Relaxed structures: BeCu2GeS4

The Be and Cu atoms of BeCu2GeS4 were arranged in different patterns on the sites that they share. All patterns used one cell of 16 atoms with 6 of these sites, and the atoms and the lattice relaxed.

BeCu2GeS4 (C2), relaxed in HSE06 (VASP):
{"group": "C2", "cell": {"a": 7.417, "b": 10.047, "c": 5.245, "beta": 134.96}, "sites": [["Be", "2a", 0, 0.5, 0], ["Cu", "2a", 0, 0.0002, 0], ["Cu", "2b", 0, 0.2502, 0.5], ["Ge", "2b", 0, 0.75, 0.5], ["S", "4c", 0.227, 0.6195, 0.4674], ["S", "4c", 0.2407, 0.3803, 0.0136]]}

BeCu2GeS4 (started in C2), relaxed in PBEsol (VASP) (doubtful: it relaxed to a cell whose proportions differ from the given one's by over 8%):
{"group": "I-4", "cell": {"a": 5.17, "c": 10.065}, "sites": [["Be", "2a", 0, 0, 0], ["Cu", "2b", 0, 0, 0.5], ["Cu", "2d", 0, 0.5, 0.75], ["Ge", "2c", 0, 0.5, 0.25], ["S", "8g", 0.2363, 0.2377, 0.1185]]}

BeCu2GeS4 (started in C2), relaxed in LDA (GPAW):
{"group": "I-4", "cell": {"a": 5.125, "c": 10.003}, "sites": [["Be", "2a", 0, 0, 0], ["Cu", "2b", 0, 0, 0.5], ["Cu", "2d", 0, 0.5, 0.75], ["Ge", "2c", 0, 0.5, 0.25], ["S", "8g", 0.237, 0.762, 0.8817]]}

BeCu2GeS4 (Fmm2), relaxed in HSE06 (VASP):
{"group": "Fmm2", "cell": {"a": 7.15, "b": 7.153, "c": 10.824}, "sites": [["Be", "4a", 0, 0, 0.75], ["Cu", "8b", 0.25, 0.25, 0.4999], ["Ge", "4a", 0, 0, 0.2501], ["S", "8c", 0, 0.2409, 0.633], ["S", "8d", 0.2407, 0, 0.867]]}

BeCu2GeS4 (Fmm2), relaxed in PBEsol (VASP) (doubtful: it relaxed to a cell whose proportions differ from the given one's by over 8%):
{"group": "Fmm2", "cell": {"a": 7.145, "b": 7.146, "c": 10.557}, "sites": [["Be", "4a", 0, 0, 0.75], ["Cu", "8b", 0.25, 0.25, 0.5], ["Ge", "4a", 0, 0, 0.25], ["S", "8c", 0, 0.2381, 0.629], ["S", "8d", 0.2381, 0, 0.8711]]}

BeCu2GeS4 (Fmm2), relaxed in r2SCAN (VASP):
{"group": "Fmm2", "cell": {"a": 7.172, "b": 7.173, "c": 10.667}, "sites": [["Be", "4a", 0, 0, 0.75], ["Cu", "8b", 0.25, 0.25, 0.4999], ["Ge", "4a", 0, 0, 0.2501], ["S", "8c", 0, 0.24, 0.6302], ["S", "8d", 0.24, 0, 0.8698]]}

BeCu2GeS4 (Aem2), relaxed in PBEsol (VASP) (doubtful: it relaxed to a cell whose proportions differ from the given one's by over 8%):
{"group": "Aem2", "cell": {"a": 7.283, "b": 7.284, "c": 10.187}, "sites": [["Be", "4a", 0, 0, 0.4941], ["Cu", "4b", 0.5, 0, 0.0021], ["Cu", "4c", 0.2409, 0.25, 0.7505], ["Ge", "4c", 0.2474, 0.25, 0.2507], ["S", "4c", 0.0007, 0.25, 0.1087], ["S", "4c", 0.4994, 0.25, 0.1307], ["S", "8d", 0.2387, 0.0001, 0.8816]]}

BeCu2GeS4 (Aem2), relaxed in r2SCAN (VASP):
{"group": "Aem2", "cell": {"a": 7.339, "b": 7.334, "c": 10.228}, "sites": [["Be", "4a", 0, 0, 0.4935], ["Cu", "4b", 0.5, 0, 0.0021], ["Cu", "4c", 0.2434, 0.25, 0.751], ["Ge", "4c", 0.2464, 0.25, 0.2504], ["S", "4c", 0.0017, 0.25, 0.1096], ["S", "4c", 0.4959, 0.25, 0.1317], ["S", "8d", 0.2379, 0.0024, 0.3808]]}

BeCu2GeS4 (Ama2), relaxed in PBEsol (VASP) (doubtful: it relaxed to a cell whose proportions differ from the given one's by over 8%):
{"group": "Ama2", "cell": {"a": 7.313, "b": 7.304, "c": 10.16}, "sites": [["Be", "4a", 0, 0, 0.5016], ["Cu", "4a", 0, 0, 0.0028], ["Cu", "4b", 0.25, 0.2551, 0.7486], ["Ge", "4b", 0.25, 0.2707, 0.2498], ["S", "4b", 0.25, 0.0076, 0.3813], ["S", "4b", 0.25, 0.0086, 0.88], ["S", "8c", 0.0009, 0.2606, 0.118]]}

BeCu2GeS4 (Ama2), relaxed in r2SCAN (VASP):
{"group": "Ama2", "cell": {"a": 7.364, "b": 7.355, "c": 10.198}, "sites": [["Be", "4a", 0, 0, 0.5024], ["Cu", "4a", 0, 0, 0.0027], ["Cu", "4b", 0.25, 0.255, 0.7483], ["Ge", "4b", 0.25, 0.27, 0.2499], ["S", "4b", 0.25, 0.006, 0.8788], ["S", "4b", 0.25, 0.0096, 0.3807], ["S", "8c", 0.0034, 0.2609, 0.1186]]}

BeCu2GeS4 (Ama2), relaxed in LDA (GPAW):
{"group": "Ama2", "cell": {"a": 7.253, "b": 7.24, "c": 10.091}, "sites": [["Be", "4a", 0, 0, 0.5013], ["Cu", "4a", 0, 0, 0.0029], ["Cu", "4b", 0.25, 0.2549, 0.7486], ["Ge", "4b", 0.25, 0.2702, 0.2498], ["S", "4b", 0.25, 0.0064, 0.3812], ["S", "4b", 0.25, 0.0097, 0.8806], ["S", "8c", 0.0003, 0.2398, 0.6178]]}
